Relaxed structures from a DFT study of these cases:
- MoO2Cl2 adsorbed on a full inhibitor layer of acetic acid (bound by AcOH → C2H3O2* + ½ H2; 7.6 per nm²) on bare Ru(0001)
- the reaction MoO2Cl2 → MoO2Cl* + Cl* at a full inhibitor layer of acetic acid (bound by AcOH → C2H3O2* + ½ H2; 7.6 per nm²) on bare Ru(0001)
- the reaction [C2H3O2]* + MoO2Cl2 → Cl* + [C2H3O2]MoO2Cl* at a full inhibitor layer of acetic acid (bound by AcOH → C2H3O2* + ½ H2; 7.6 per nm²) on bare Ru(0001)
- the reaction MoO2Cl2 → MoOCl2* + O* at a full inhibitor layer of acetic acid (bound by AcOH → C2H3O2* + ½ H2; 7.6 per nm²) on bare Ru(0001)
- MoO2Cl2 adsorbed on a full inhibitor layer of acetic acid (bound by AcOH → C2H3O2* + ½ H2; 7.6 per nm²), less one molecule per cell, on bare Ru(0001)
- the reaction [C2H3O2]* + MoO2Cl2 → Cl* + [C2H3O2]MoO2Cl* at a full inhibitor layer of acetic acid (bound by AcOH → C2H3O2* + ½ H2; 7.6 per nm²), less one molecule per cell, on bare Ru(0001)
- the reaction MoO2Cl2 → MoO2Cl* + Cl* at a full inhibitor layer of acetic acid (bound by AcOH → C2H3O2* + ½ H2; 7.6 per nm²), less one molecule per cell, on bare Ru(0001)
- the reaction MoO2Cl2 → MoOCl2* + O* at a full inhibitor layer of acetic acid (bound by AcOH → C2H3O2* + ½ H2; 7.6 per nm²), less one molecule per cell, on bare Ru(0001)

They can include metastable forms and reference structures, such as a clean host or a free molecule. Learned potentials proposed many of the starting structures, and made any amorphous part.

A slab (C22Cl2H33MoO24Ru100), relaxed in r2SCAN+rVV10 with the first 50 atoms held:
182
Lattice="13.485 0 0 -6.7425 11.6784 0 0 0 30" pbc="T T F"
Ru 0 1.557 6
Ru 2.697 1.557 6
Ru 5.394 1.557 6
Ru 8.091 1.557 6
Ru 10.788 1.557 6
Ru -1.349 3.893 6
Ru 1.348 3.893 6
Ru 4.045 3.893 6
Ru 6.742 3.893 6
Ru 9.439 3.893 6
Ru -2.697 6.229 6
Ru 0 6.229 6
Ru 2.697 6.229 6
Ru 5.394 6.229 6
Ru 8.091 6.229 6
Ru -4.046 8.564 6
Ru -1.349 8.564 6
Ru 1.348 8.564 6
Ru 4.045 8.564 6
Ru 6.742 8.564 6
Ru -5.394 10.9 6
Ru -2.697 10.9 6
Ru 0 10.9 6
Ru 2.697 10.9 6
Ru 5.394 10.9 6
Ru 1.348 0.779 8.126
Ru 4.045 0.779 8.126
Ru 6.742 0.779 8.126
Ru 9.439 0.779 8.126
Ru 12.136 0.779 8.126
Ru 0 3.114 8.126
Ru 2.697 3.114 8.126
Ru 5.394 3.114 8.126
Ru 8.091 3.114 8.126
Ru 10.788 3.114 8.126
Ru -1.349 5.45 8.126
Ru 1.348 5.45 8.126
Ru 4.045 5.45 8.126
Ru 6.742 5.45 8.126
Ru 9.439 5.45 8.126
Ru -2.697 7.786 8.126
Ru 0 7.786 8.126
Ru 2.697 7.786 8.126
Ru 5.394 7.786 8.126
Ru 8.091 7.786 8.126
Ru -4.046 10.121 8.126
Ru -1.349 10.121 8.126
Ru 1.348 10.121 8.126
Ru 4.045 10.121 8.126
Ru 6.742 10.121 8.126
Ru 0.003 1.565 10.238
Ru 2.702 1.55 10.245
Ru 1.351 3.899 10.25
Ru 4.055 3.891 10.236
Ru 2.684 6.227 10.236
Ru 5.401 6.231 10.249
Ru 1.351 8.561 10.248
Ru 4.044 8.563 10.242
Ru 6.753 8.562 10.228
Ru -2.693 10.9 10.242
Ru 0.001 10.895 10.249
Ru 2.692 10.909 10.248
Ru 5.402 10.906 10.245
Ru 5.401 1.555 10.253
Ru 8.096 1.556 10.252
Ru 10.794 1.561 10.256
Ru -1.349 3.9 10.26
Ru 6.749 3.892 10.253
Ru 9.441 3.9 10.266
Ru -2.712 6.228 10.281
Ru -0.011 6.226 10.259
Ru 8.089 6.246 10.307
Ru -4.064 8.542 10.287
Ru -1.359 8.555 10.256
Ru -5.4 10.889 10.25
Ru 4.044 5.461 12.241
Ru 1.342 0.745 12.267
Ru 6.781 0.741 12.297
Ru 4.074 0.79 12.286
Ru 9.497 0.787 12.305
Ru 12.155 0.764 12.28
Ru 0.046 3.116 12.291
Ru 2.688 3.122 12.271
Ru 5.394 3.082 12.287
Ru 8.103 3.111 12.278
Ru 10.816 3.133 12.295
Ru -1.372 5.439 12.316
Ru 6.676 5.428 12.338
Ru 1.334 5.486 12.298
Ru -2.708 7.804 12.334
Ru 0.018 7.771 12.287
Ru 2.751 7.803 12.283
Ru 5.387 7.774 12.279
Ru -1.356 10.089 12.266
Ru 1.347 10.127 12.282
Ru 4.041 10.113 12.274
Ru 6.737 10.133 12.307
Ru -4.045 10.169 12.295
Ru 9.38 5.444 12.365
Ru 8.163 7.74 12.484
O 6.693 8.561 13.562
O 4.045 5.468 14.247
O 1.329 0.605 14.319
O 12.049 0.72 14.329
O 5.35 2.852 14.349
O 0.305 3.111 14.349
O 2.541 3.148 14.328
O 8.136 3.151 14.313
O 0.127 7.645 14.336
O -1.426 9.926 14.3
O 4.17 9.866 14.338
O 1.323 10.25 14.341
O -4.112 10.481 14.345
O 6.983 0.534 14.362
O 9.805 0.782 14.377
O 4.23 0.918 14.355
O 10.99 3.275 14.354
O -1.473 5.263 14.4
O 6.267 5.399 14.434
O 1.283 5.727 14.369
O 3.025 7.945 14.356
O -2.724 8.127 14.473
O 9.002 5.188 14.592
C 10.94 0.716 14.929
C 4.85 1.852 14.93
C 1.429 3.123 14.92
C 5.102 5.323 14.92
C 0.758 6.725 14.93
C 3.715 8.84 14.917
C 0.829 11.251 14.929
C -4.753 11.396 14.925
C 8.536 4.068 15.048
C -1.869 4.2 14.951
C -2.087 9.131 14.992
Mo 8.9 7.284 15.362
O 8.373 8.797 15.749
H 5.123 8.209 16.341
C 4.112 8.634 16.346
C 10.985 0.63 16.426
C 5.03 1.761 16.418
C 1.462 3.132 16.42
C -1.606 3.965 16.405
H 3.876 4.522 16.407
C 4.818 5.064 16.37
C 0.862 6.868 16.418
C 0.948 11.292 16.424
C -4.785 11.476 16.421
H -1.159 2.98 16.492
C 8.486 3.763 16.511
C -2.048 9.411 16.46
H 6.078 1.941 16.65
H 8.931 2.776 16.638
H 1.108 7.905 16.648
H -1.923 10.484 16.567
H 8.107 0.574 16.723
H 2.425 0.731 16.727
H -5.829 11.501 16.738
H 12.001 0.44 16.763
H 4.728 0.784 16.783
H 0.771 2.395 16.821
H 2.466 2.926 16.777
H 7.439 3.694 16.802
H 1.158 4.116 16.773
H -0.948 4.722 16.814
H 1.623 6.206 16.825
H 3.441 7.941 16.847
H 1.58 10.478 16.776
H 3.582 11.515 16.766
H 10.627 1.564 16.859
H 4.444 2.526 16.922
H 5.615 4.522 16.862
H 4.692 6.011 16.89
H -0.112 6.651 16.864
H -1.177 8.905 16.879
H 4.168 9.578 16.882
H -4.29 10.638 16.89
H -0.035 11.198 16.88
H 10.951 3.975 16.968
Cl -3.04 6.613 17
Cl 7.281 6.582 16.952
H -2.921 9.071 16.998
H 8.967 4.51 17.131

A slab (C22Cl2H33MoO24Ru100, net moment 1 μB), relaxed in r2SCAN+rVV10 with the first 50 atoms held:
182
Lattice="13.485 0 0 -6.7425 11.6784 0 0 0 30" pbc="T T F"
Ru 0 1.557 6
Ru 2.697 1.557 6
Ru 5.394 1.557 6
Ru 8.091 1.557 6
Ru 10.788 1.557 6
Ru -1.349 3.893 6
Ru 1.348 3.893 6
Ru 4.045 3.893 6
Ru 6.742 3.893 6
Ru 9.439 3.893 6
Ru -2.697 6.229 6
Ru 0 6.229 6
Ru 2.697 6.229 6
Ru 5.394 6.229 6
Ru 8.091 6.229 6
Ru -4.046 8.564 6
Ru -1.349 8.564 6
Ru 1.348 8.564 6
Ru 4.045 8.564 6
Ru 6.742 8.564 6
Ru -5.394 10.9 6
Ru -2.697 10.9 6
Ru 0 10.9 6
Ru 2.697 10.9 6
Ru 5.394 10.9 6
Ru 1.348 0.779 8.126
Ru 4.045 0.779 8.126
Ru 6.742 0.779 8.126
Ru 9.439 0.779 8.126
Ru 12.136 0.779 8.126
Ru 0 3.114 8.126
Ru 2.697 3.114 8.126
Ru 5.394 3.114 8.126
Ru 8.091 3.114 8.126
Ru 10.788 3.114 8.126
Ru -1.349 5.45 8.126
Ru 1.348 5.45 8.126
Ru 4.045 5.45 8.126
Ru 6.742 5.45 8.126
Ru 9.439 5.45 8.126
Ru -2.697 7.786 8.126
Ru 0 7.786 8.126
Ru 2.697 7.786 8.126
Ru 5.394 7.786 8.126
Ru 8.091 7.786 8.126
Ru -4.046 10.121 8.126
Ru -1.349 10.121 8.126
Ru 1.348 10.121 8.126
Ru 4.045 10.121 8.126
Ru 6.742 10.121 8.126
Ru 0.003 1.566 10.238
Ru 2.701 1.55 10.245
Ru 1.352 3.899 10.25
Ru 4.055 3.891 10.237
Ru 2.685 6.227 10.235
Ru 5.402 6.231 10.249
Ru 1.349 8.561 10.248
Ru 4.043 8.563 10.242
Ru 6.752 8.562 10.221
Ru -5.399 10.889 10.25
Ru -2.692 10.899 10.242
Ru 0 10.895 10.249
Ru 2.692 10.909 10.248
Ru 5.401 10.907 10.244
Ru 5.402 1.555 10.253
Ru 8.097 1.556 10.253
Ru 10.794 1.561 10.254
Ru -1.348 3.9 10.26
Ru 6.749 3.891 10.253
Ru 9.44 3.901 10.266
Ru -2.71 6.228 10.284
Ru -0.011 6.226 10.26
Ru 8.089 6.249 10.307
Ru -4.068 8.541 10.292
Ru -1.359 8.555 10.256
Ru 4.045 5.463 12.242
Ru 1.342 0.744 12.269
Ru 6.783 0.742 12.297
Ru 4.075 0.789 12.285
Ru 9.498 0.788 12.306
Ru 12.156 0.765 12.278
Ru 0.047 3.115 12.291
Ru 2.69 3.121 12.272
Ru 5.395 3.081 12.288
Ru 8.105 3.114 12.28
Ru 10.818 3.133 12.294
Ru -1.371 5.438 12.319
Ru 6.677 5.425 12.337
Ru 1.335 5.485 12.297
Ru -2.713 7.803 12.339
Ru 0.02 7.77 12.289
Ru 2.748 7.804 12.282
Ru 5.384 7.772 12.28
Ru -1.355 10.09 12.268
Ru 1.348 10.128 12.283
Ru 4.04 10.114 12.272
Ru 6.738 10.14 12.306
Ru -4.043 10.167 12.295
Ru 9.381 5.449 12.369
Ru 8.154 7.735 12.477
O 6.687 8.576 13.544
O 4.048 5.473 14.247
O 1.341 0.601 14.324
O 12.057 0.718 14.325
O 0.309 3.109 14.347
O 2.545 3.147 14.329
O 8.147 3.162 14.312
O 10.999 3.268 14.349
O 0.139 7.644 14.339
O -1.41 9.931 14.306
O 4.175 9.866 14.334
O 1.33 10.254 14.341
O -4.09 10.483 14.337
O 6.992 0.538 14.361
O 9.813 0.783 14.377
O 4.234 0.912 14.351
O 5.352 2.846 14.35
O -1.47 5.259 14.404
O 6.27 5.377 14.424
O 1.288 5.722 14.365
O 3.028 7.946 14.354
O -2.679 8.112 14.495
O 9.039 5.188 14.591
C 10.949 0.718 14.928
C 4.854 1.845 14.93
C 1.432 3.127 14.92
C 5.108 5.312 14.916
C 0.769 6.721 14.93
C 3.722 8.839 14.915
C 0.842 11.259 14.929
C -4.725 11.399 14.923
C 8.553 4.081 15.047
C -1.864 4.193 14.951
C -2.038 9.121 15.007
Mo 8.977 7.313 15.376
O -5.059 8.82 15.765
H 5.126 8.163 16.32
C 4.131 8.626 16.338
C 10.997 0.632 16.424
C 5.028 1.746 16.417
C 1.46 3.148 16.42
C -1.608 3.949 16.404
H 3.896 4.487 16.399
C 4.828 5.048 16.365
C 0.881 6.857 16.418
C 0.978 11.309 16.422
C -4.729 11.478 16.418
H -1.159 2.965 16.485
C 8.481 3.778 16.51
C -1.968 9.367 16.478
H 8.935 2.796 16.646
H -1.816 10.433 16.614
H 8.151 0.59 16.707
H 2.336 0.792 16.719
H 6.074 1.935 16.655
H 1.112 7.895 16.654
H 12.021 0.487 16.76
H 4.732 0.764 16.772
H 0.776 2.406 16.824
H 2.464 2.958 16.783
H 7.43 3.696 16.78
H 1.141 4.129 16.764
H -0.958 4.706 16.824
H 1.656 6.204 16.813
H 1.607 10.493 16.773
H -5.753 11.329 16.765
H 3.633 11.486 16.761
H 10.596 1.546 16.86
H 4.433 2.502 16.925
H 5.635 4.521 16.858
H 4.68 5.992 16.884
H -0.085 6.619 16.87
Cl 7.269 6.611 16.897
H 3.443 7.961 16.854
H -1.104 8.829 16.871
H 4.234 9.569 16.868
H -4.095 10.726 16.867
H 0.001 11.232 16.891
H 10.945 3.951 16.96
H -2.84 9.029 17.021
H 8.944 4.531 17.136
Cl -3.042 6.568 17.081

A slab (C22Cl2H33MoO24Ru100, net moment 1 μB), relaxed in r2SCAN+rVV10 with the first 50 atoms held:
182
Lattice="13.485 0 0 -6.7425 11.6784 0 0 0 30" pbc="T T F"
Ru 0 1.557 6
Ru 2.697 1.557 6
Ru 5.394 1.557 6
Ru 8.091 1.557 6
Ru 10.788 1.557 6
Ru -1.349 3.893 6
Ru 1.348 3.893 6
Ru 4.045 3.893 6
Ru 6.742 3.893 6
Ru 9.439 3.893 6
Ru -2.697 6.229 6
Ru 0 6.229 6
Ru 2.697 6.229 6
Ru 5.394 6.229 6
Ru 8.091 6.229 6
Ru -4.046 8.564 6
Ru -1.349 8.564 6
Ru 1.348 8.564 6
Ru 4.045 8.564 6
Ru 6.742 8.564 6
Ru -5.394 10.9 6
Ru -2.697 10.9 6
Ru 0 10.9 6
Ru 2.697 10.9 6
Ru 5.394 10.9 6
Ru 1.348 0.779 8.126
Ru 4.045 0.779 8.126
Ru 6.742 0.779 8.126
Ru 9.439 0.779 8.126
Ru 12.136 0.779 8.126
Ru 0 3.114 8.126
Ru 2.697 3.114 8.126
Ru 5.394 3.114 8.126
Ru 8.091 3.114 8.126
Ru 10.788 3.114 8.126
Ru -1.349 5.45 8.126
Ru 1.348 5.45 8.126
Ru 4.045 5.45 8.126
Ru 6.742 5.45 8.126
Ru 9.439 5.45 8.126
Ru -2.697 7.786 8.126
Ru 0 7.786 8.126
Ru 2.697 7.786 8.126
Ru 5.394 7.786 8.126
Ru 8.091 7.786 8.126
Ru -4.046 10.121 8.126
Ru -1.349 10.121 8.126
Ru 1.348 10.121 8.126
Ru 4.045 10.121 8.126
Ru 6.742 10.121 8.126
Ru 0.003 1.562 10.242
Ru 4.048 8.556 10.246
Ru 6.745 8.563 10.228
Ru -5.4 10.898 10.249
Ru 2.688 10.909 10.25
Ru 5.396 10.908 10.243
Ru 2.7 1.554 10.258
Ru 5.4 1.563 10.268
Ru 8.093 1.562 10.265
Ru 10.788 1.56 10.258
Ru -1.35 3.891 10.253
Ru 1.353 3.897 10.257
Ru 4.055 3.892 10.266
Ru 6.743 3.884 10.263
Ru 9.436 3.895 10.254
Ru -2.705 6.225 10.252
Ru -0.002 6.23 10.256
Ru 2.699 6.22 10.254
Ru 5.397 6.225 10.258
Ru 8.087 6.236 10.275
Ru -4.052 8.55 10.262
Ru -1.353 8.563 10.256
Ru 1.355 8.561 10.252
Ru -2.687 10.901 10.25
Ru -0.003 10.896 10.26
Ru 1.341 0.732 12.287
Ru 6.769 0.742 12.31
Ru 4.062 0.789 12.295
Ru 9.486 0.783 12.31
Ru 12.143 0.766 12.285
Ru 0.025 3.114 12.286
Ru 2.668 3.117 12.304
Ru 5.388 3.095 12.329
Ru 8.106 3.129 12.312
Ru 10.794 3.151 12.299
Ru -1.371 5.44 12.286
Ru 6.742 5.428 12.302
Ru 1.336 5.478 12.301
Ru 4.086 5.465 12.31
Ru 9.397 5.489 12.289
Ru -2.713 7.784 12.311
Ru 0.025 7.772 12.291
Ru 2.753 7.798 12.291
Ru 5.372 7.755 12.29
Ru -4.05 10.144 12.281
Ru -1.37 10.089 12.302
Ru 1.341 10.127 12.289
Ru 4.033 10.109 12.275
Ru 6.726 10.166 12.293
Ru 8.155 7.74 12.351
O 6.719 8.574 13.478
O 12.009 0.757 14.336
O 0.191 3.072 14.339
O -1.53 5.331 14.346
O 0.167 7.629 14.346
O 4.117 9.869 14.347
O -4.299 10.235 14.344
O 1.269 10.243 14.35
O 1.296 0.474 14.355
O 6.896 0.508 14.38
O 9.764 0.788 14.385
O 4.15 0.915 14.351
O 5.28 2.858 14.418
O 8.095 3 14.371
O 2.43 3.096 14.383
O 10.881 3.368 14.38
O 4.088 5.417 14.383
O 1.266 5.676 14.369
O -2.599 7.94 14.363
O 2.977 7.941 14.369
O -1.525 9.908 14.361
C 10.901 0.785 14.935
C 1.299 3.016 14.935
C -2.021 4.336 14.945
C 0.745 6.675 14.934
C -2.099 8.941 14.942
C 3.538 8.917 14.94
C -4.949 11.142 14.929
C 0.686 11.193 14.941
C 4.723 1.86 14.957
O 6.144 5.842 15.109
O 8.581 5.008 15.199
C 8.253 3.76 15.327
C 4.905 5.497 15.303
O 8.405 7.84 15.409
Mo 7.727 6.568 16.198
C 10.96 0.793 16.435
C 1.256 2.85 16.427
C -1.916 4.342 16.435
C 0.79 6.743 16.432
C -2.168 8.981 16.438
C 3.524 8.954 16.436
C -5.173 11 16.406
C 0.651 11.128 16.441
C 4.728 1.78 16.457
H 7.877 2.142 16.642
H 3.539 4.527 16.567
H 2.035 2.165 16.748
H 0.285 2.465 16.728
C 8.061 3.21 16.708
H -0.866 4.405 16.711
C 4.415 5.159 16.676
H 1.004 7.765 16.741
H 2.721 9.621 16.748
H -5.236 9.948 16.674
H -6.083 11.524 16.693
H 6.567 0.03 16.836
H 4.45 0.778 16.777
H 11.89 1.249 16.765
H 5.71 2.039 16.843
H -2.425 5.223 16.826
H 1.546 6.069 16.828
H -0.188 6.467 16.828
H 3.336 7.968 16.849
H -3.021 8.412 16.798
H -1.259 8.53 16.84
H 4.47 9.333 16.81
H -2.219 10.013 16.782
H 0.56 10.092 16.761
H 4.2 11.442 16.791
H 1.587 11.533 16.832
H 10.107 1.323 16.854
H 4.017 2.495 16.863
H 11.135 3.447 16.869
H 1.419 3.816 16.91
H -4.33 11.44 16.943
H 7.209 3.697 17.192
H 4.145 6.075 17.2
H 8.93 3.43 17.326
H 5.181 4.667 17.274
Cl 6.273 7.596 17.7
Cl 9.08 6.156 18.047

A slab (C22Cl2H33MoO24Ru100), relaxed in r2SCAN+rVV10 with the first 50 atoms held:
182
Lattice="13.485 0 0 -6.7425 11.6784 0 0 0 30" pbc="T T F"
Ru 0 1.557 6
Ru 2.697 1.557 6
Ru 5.394 1.557 6
Ru 8.091 1.557 6
Ru 10.788 1.557 6
Ru -1.349 3.893 6
Ru 1.348 3.893 6
Ru 4.045 3.893 6
Ru 6.742 3.893 6
Ru 9.439 3.893 6
Ru -2.697 6.229 6
Ru 0 6.229 6
Ru 2.697 6.229 6
Ru 5.394 6.229 6
Ru 8.091 6.229 6
Ru -4.046 8.564 6
Ru -1.349 8.564 6
Ru 1.348 8.564 6
Ru 4.045 8.564 6
Ru 6.742 8.564 6
Ru -5.394 10.9 6
Ru -2.697 10.9 6
Ru 0 10.9 6
Ru 2.697 10.9 6
Ru 5.394 10.9 6
Ru 1.348 0.779 8.126
Ru 4.045 0.779 8.126
Ru 6.742 0.779 8.126
Ru 9.439 0.779 8.126
Ru 12.136 0.779 8.126
Ru 0 3.114 8.126
Ru 2.697 3.114 8.126
Ru 5.394 3.114 8.126
Ru 8.091 3.114 8.126
Ru 10.788 3.114 8.126
Ru -1.349 5.45 8.126
Ru 1.348 5.45 8.126
Ru 4.045 5.45 8.126
Ru 6.742 5.45 8.126
Ru 9.439 5.45 8.126
Ru -2.697 7.786 8.126
Ru 0 7.786 8.126
Ru 2.697 7.786 8.126
Ru 5.394 7.786 8.126
Ru 8.091 7.786 8.126
Ru -4.046 10.121 8.126
Ru -1.349 10.121 8.126
Ru 1.348 10.121 8.126
Ru 4.045 10.121 8.126
Ru 6.742 10.121 8.126
Ru 0.003 1.564 10.245
Ru 4.045 8.557 10.246
Ru 6.746 8.559 10.223
Ru -5.395 10.905 10.244
Ru 5.392 10.912 10.239
Ru 2.7 1.559 10.261
Ru 5.401 1.562 10.267
Ru 8.09 1.56 10.261
Ru 10.786 1.564 10.26
Ru -1.35 3.891 10.254
Ru 1.351 3.898 10.26
Ru 4.05 3.89 10.27
Ru 6.737 3.895 10.261
Ru 9.438 3.892 10.256
Ru -2.703 6.226 10.251
Ru 0 6.229 10.255
Ru 2.699 6.22 10.261
Ru 5.391 6.219 10.259
Ru 8.091 6.222 10.261
Ru -4.043 8.554 10.252
Ru -1.35 8.563 10.257
Ru 1.354 8.563 10.255
Ru -2.695 10.898 10.252
Ru -0.003 10.899 10.258
Ru 2.695 10.905 10.254
Ru 6.73 10.092 12.245
Ru 1.346 0.741 12.29
Ru 6.769 0.744 12.304
Ru 4.063 0.787 12.295
Ru 9.483 0.788 12.314
Ru 12.133 0.782 12.282
Ru 0.02 3.113 12.288
Ru 2.662 3.118 12.312
Ru 5.386 3.094 12.329
Ru 8.092 3.13 12.297
Ru 10.793 3.154 12.307
Ru -1.373 5.446 12.283
Ru 1.338 5.478 12.304
Ru 4.075 5.452 12.321
Ru 6.74 5.451 12.3
Ru 9.41 5.471 12.281
Ru -2.7 7.787 12.298
Ru 0.027 7.772 12.291
Ru 2.74 7.801 12.297
Ru 5.434 7.791 12.259
Ru 8.078 7.786 12.286
Ru -4.068 10.134 12.281
Ru -1.374 10.092 12.301
Ru 1.338 10.132 12.291
Ru 4.047 10.1 12.273
Cl 6.719 8.58 14.214
O 12.006 0.753 14.324
O 4.147 0.91 14.348
O 8.078 2.994 14.324
O 0.169 3.075 14.338
O -1.536 5.361 14.339
O 0.166 7.628 14.345
O -2.613 7.929 14.34
O 4.034 9.923 14.336
O -4.253 10.24 14.345
O 1.305 0.458 14.355
O 6.881 0.514 14.373
O 9.761 0.8 14.395
O 5.269 2.857 14.412
O 2.409 3.088 14.396
O 10.855 3.408 14.405
O 4.085 5.419 14.39
O 1.264 5.675 14.372
O 2.968 7.957 14.376
O -1.518 9.884 14.355
O 1.243 10.245 14.353
C 10.901 0.75 14.934
C 1.275 3.012 14.941
C 0.74 6.673 14.936
C -2.066 8.898 14.931
C 3.477 8.965 14.94
C -4.917 11.139 14.929
C 0.64 11.186 14.939
C 4.709 1.862 14.954
C -2.081 4.405 14.953
O 8.526 4.969 15.237
O 6.13 5.773 15.191
C 8.26 3.702 15.316
C 4.879 5.483 15.337
O 8.89 7.503 16.187
C 10.998 0.716 16.431
C 1.207 2.847 16.432
C -2.076 4.51 16.449
C 0.774 6.741 16.434
C -2.038 8.89 16.429
C 3.431 9.057 16.431
C -5.138 10.984 16.405
C 0.508 11.095 16.432
C 4.705 1.796 16.453
H 8.227 1.953 16.46
Mo 7.687 6.369 16.488
C 8.16 3.019 16.644
H 3.434 4.615 16.608
H 11.792 0.032 16.725
H 0.25 2.41 16.708
C 4.334 5.216 16.707
H -2.522 5.463 16.739
H 1.044 7.749 16.741
H 2.588 9.692 16.697
H -5.172 9.926 16.664
H -0.486 11.415 16.729
H -6.06 11.483 16.695
H 4.298 0.845 16.788
H 11.267 1.714 16.779
H 5.719 1.913 16.827
H 2.017 2.21 16.779
H -1.043 4.494 16.797
H 1.486 6.028 16.842
H -0.224 6.533 16.82
H -2.542 8.015 16.821
H -1.003 8.914 16.76
H 4.339 9.52 16.803
H -2.533 9.789 16.8
H 0.673 10.075 16.763
H 7.98 0.065 16.918
H 10.06 0.418 16.893
H 4.104 2.609 16.854
H 10.863 3.697 16.913
H 1.302 3.824 16.912
H 3.299 8.081 16.886
H -4.312 11.446 16.95
H 7.2 3.255 17.105
H 4.087 6.165 17.182
H 8.919 3.361 17.342
H 5.071 4.724 17.344
Cl 6.191 7.814 17.562
O 8.087 5.523 17.899
